Relaxed crystal structures

CsPd2Sb2 (C2/m), relaxed in r2SCAN+rVV10:
{"group": "C2/m", "cell": {"a": 13.541, "b": 4.683, "c": 4.914, "beta": 107.77}, "sites": [["Cs", "2a", 0, 0, 0], ["Pd", "4i", 0.2453, 0, 0.8232], ["Sb", "4i", 0.3253, 0, 0.3876]]}

SrPdSb (Pnma), relaxed in r2SCAN+rVV10:
{"group": "Pnma", "cell": {"a": 7.757, "b": 4.734, "c": 8.006}, "sites": [["Sr", "4c", -0.0083, 0.25, 0.6978], ["Pd", "4c", 0.1817, 0.25, 0.0816], ["Sb", "4c", 0.309, 0.25, 0.4083]]}

Ca2PdSb (Fm-3m), relaxed in r2SCAN+rVV10:
{"group": "Fm-3m", "cell": {"a": 7.294}, "sites": [["Ca", "8c", 0.25, 0.25, 0.25], ["Pd", "4b", 0.5, 0.5, 0.5], ["Sb", "4a", 0, 0, 0]]}

Ca2PdSb (Cmcm), no spin, relaxed in r2SCAN+rVV10:
{"group": "Cmcm", "cell": {"a": 3.94, "b": 25.393, "c": 4.772}, "sites": [["Ca", "4c", 0, 0.0584, 0.25], ["Ca", "4c", 0, 0.3055, 0.25], ["Pd", "4c", 0, 0.4774, 0.25], ["Sb", "4c", 0, 0.1788, 0.25]]}

CaSb (Fm-3m), no spin, relaxed in r2SCAN+rVV10:
{"group": "Fm-3m", "cell": {"a": 6.366}, "sites": [["Ca", "4a", 0, 0, 0], ["Sb", "4b", 0.5, 0.5, 0.5]]}

Mg2PdSb (Fm-3m), relaxed in r2SCAN+rVV10:
{"group": "Fm-3m", "cell": {"a": 6.739}, "sites": [["Mg", "8c", 0.25, 0.25, 0.25], ["Pd", "4b", 0.5, 0.5, 0.5], ["Sb", "4a", 0, 0, 0]]}

ZrPdSb (Pnma), relaxed in r2SCAN+rVV10:
{"group": "Pnma", "cell": {"a": 6.804, "b": 4.329, "c": 7.945}, "sites": [["Zr", "4c", 0.0166, 0.25, 0.6971], ["Pd", "4c", 0.165, 0.25, 0.0742], ["Sb", "4c", 0.2666, 0.25, 0.3949]]}

Ca5Pd3Sb2 (R-3m), relaxed in r2SCAN+rVV10:
{"group": "R-3m", "cell": {"a": 5.1, "c": 31.603}, "sites": [["Ca", "6c", 0, 0, 0.1042], ["Ca", "6c", 0, 0, 0.2996], ["Ca", "3b", 0, 0, 0.5], ["Pd", "3a", 0, 0, 0], ["Pd", "6c", 0, 0, 0.1971], ["Sb", "6c", 0, 0, 0.3996]]}

Ca5Pd3Sb2 (R-3m), relaxed in PBEsol:
{"group": "R-3m", "cell": {"a": 5.07, "c": 31.326}, "sites": [["Ca", "6c", 0, 0, 0.1045], ["Ca", "6c", 0, 0, 0.2998], ["Ca", "3b", 0, 0, 0.5], ["Pd", "3a", 0, 0, 0], ["Pd", "6c", 0, 0, 0.1997], ["Sb", "6c", 0, 0, 0.4]]}

Ca5Pd3Sb2 (P21/m), no spin, relaxed in r2SCAN+rVV10:
{"group": "P2_1/m", "cell": {"a": 9.34, "b": 4.859, "c": 11.151, "beta": 106.56}, "sites": [["Ca", "2e", 0.0546, 0.25, 0.4035], ["Ca", "2e", 0.2633, 0.25, 0.0029], ["Ca", "2e", 0.4363, 0.25, 0.6022], ["Ca", "2e", 0.6301, 0.25, 0.1948], ["Ca", "2e", 0.8799, 0.25, 0.8412], ["Pd", "2e", 0.5505, 0.25, 0.9261], ["Pd", "2e", 0.7289, 0.25, 0.5747], ["Pd", "2e", 0.9039, 0.25, 0.1224], ["Sb", "2e", 0.1477, 0.25, 0.7066], ["Sb", "2e", 0.3365, 0.25, 0.3083]]}
